Relaxed structures: Fm-3m CoSi2(110) on Fm-3m Cu(100)

2 cells of CoSi2(110) on 6 of Cu(100), with [001] along [011]; the film is strained by +0.9% and −4.9% in the plane and +2.1% along its normal. The learned potential PET-MAD placed the film on the substrate, for up to three pairs of terminations. DFT then relaxed up to 6 Å on each side of the interface, with the rest of the substrate held and the rest of the film rigid, and the same atoms of each slab alone.

The interface (14 Co, 42 Cu and 28 Si atoms), relaxed in r2SCAN+rVV10:
84
Lattice="5.0479 0 0 0 7.5718 0 0 0 38.4" pbc="T T F"
Cu 0 2.523 7.207
Cu 2.524 2.523 7.207
Cu 0 5.047 7.207
Cu 2.524 5.047 7.207
Cu 0 7.57 7.207
Cu 2.524 7.57 7.207
Cu 1.261 1.261 8.925
Cu 3.785 1.261 8.925
Cu 1.261 3.784 8.925
Cu 3.785 3.784 8.925
Cu 1.261 6.308 8.925
Cu 3.785 6.308 8.925
Cu 0.001 0.001 10.703
Cu 2.525 0.001 10.703
Cu 0.001 2.525 10.703
Cu 2.525 2.525 10.703
Cu 0.001 5.049 10.703
Cu 2.525 5.049 10.703
Cu 1.262 1.262 12.457
Cu 3.786 1.262 12.457
Cu 1.262 3.786 12.457
Cu 3.786 3.786 12.457
Cu 1.262 6.31 12.457
Cu 3.786 6.31 12.457
Cu 2.497 2.517 14.215
Cu 5.027 2.525 14.238
Cu 5.027 5.045 14.237
Cu 2.498 5.053 14.214
Cu 0.021 7.571 14.233
Cu 2.523 7.571 14.219
Cu 3.784 1.242 15.982
Cu 1.286 1.263 16.021
Cu 1.2 3.784 16.001
Cu 3.663 3.784 15.98
Cu 1.286 6.303 16.021
Cu 3.784 6.325 15.982
Cu 4.878 2.533 17.691
Cu 4.874 5.032 17.692
Cu 0.222 7.567 17.822
Cu 2.398 2.5 17.886
Cu 2.394 5.067 17.888
Cu 2.755 7.57 17.852
Co 0.71 1.84 19.769
Si 4.456 3.775 19.77
Co 0.709 5.709 19.772
Si 1.916 3.776 19.874
Si 4.4 7.56 19.931
Si 1.924 7.559 19.994
Si 1.939 1.888 21.741
Si 4.502 1.882 21.715
Co 3.231 3.774 21.678
Si 1.939 5.66 21.742
Si 4.502 5.666 21.716
Co 3.216 7.56 21.786
Co 0.689 1.89 23.635
Si 1.968 3.773 23.635
Si 4.465 3.773 23.636
Co 0.689 5.656 23.636
Si 1.95 7.559 23.672
Si 4.479 7.559 23.671
Si 1.946 1.88 25.56
Si 4.481 1.881 25.56
Co 3.214 3.773 25.56
Si 1.946 5.666 25.56
Si 4.481 5.667 25.56
Co 3.214 7.559 25.56
Si 1.949 3.772 27.436
Si 4.477 3.771 27.44
Si 1.949 7.558 27.436
Si 4.477 7.557 27.44
Co 0.689 1.877 27.496
Co 0.689 5.662 27.496
Co 3.208 3.774 29.313
Co 3.208 7.56 29.313
Si 1.938 1.882 29.414
Si 4.481 1.882 29.41
Si 1.938 5.668 29.414
Si 4.481 5.668 29.41
Si 1.959 3.779 31.238
Si 4.455 3.777 31.243
Si 1.959 7.565 31.238
Si 4.455 7.563 31.243
Co 0.681 1.885 31.281
Co 0.681 5.671 31.281

The strained slab of Fm-3m CoSi2(110) alone (14 Co and 28 Si atoms), relaxed in r2SCAN+rVV10:
42
Lattice="5.0479 0 0 0 7.5718 0 0 0 25.6" pbc="T T F"
Co 0.628 1.881 7.017
Co 0.628 5.667 7.018
Si 1.91 3.774 7.111
Si 4.396 3.774 7.11
Si 1.91 7.56 7.111
Si 4.396 7.56 7.11
Si 1.872 1.879 8.935
Si 4.436 1.879 8.938
Si 1.872 5.665 8.935
Si 4.436 5.665 8.938
Co 3.154 3.772 9.009
Co 3.154 7.558 9.009
Co 0.633 1.877 10.865
Si 1.894 3.77 10.9
Si 4.418 3.77 10.897
Co 0.633 5.663 10.866
Si 1.894 7.556 10.9
Si 4.418 7.556 10.897
Si 1.889 1.874 12.799
Si 4.425 1.875 12.799
Co 3.158 3.768 12.799
Si 1.889 5.66 12.799
Si 4.425 5.661 12.799
Co 3.158 7.554 12.799
Co 0.633 1.871 14.735
Si 1.893 3.766 14.675
Si 4.421 3.766 14.679
Co 0.633 5.657 14.735
Si 1.893 7.552 14.675
Si 4.421 7.551 14.679
Si 4.425 1.877 16.649
Co 3.152 3.769 16.552
Si 4.425 5.663 16.649
Co 3.152 7.554 16.552
Si 1.882 1.877 16.653
Si 1.882 5.663 16.653
Co 0.625 1.879 18.52
Si 1.903 3.773 18.477
Si 4.399 3.772 18.482
Co 0.625 5.665 18.52
Si 1.903 7.559 18.477
Si 4.399 7.558 18.482
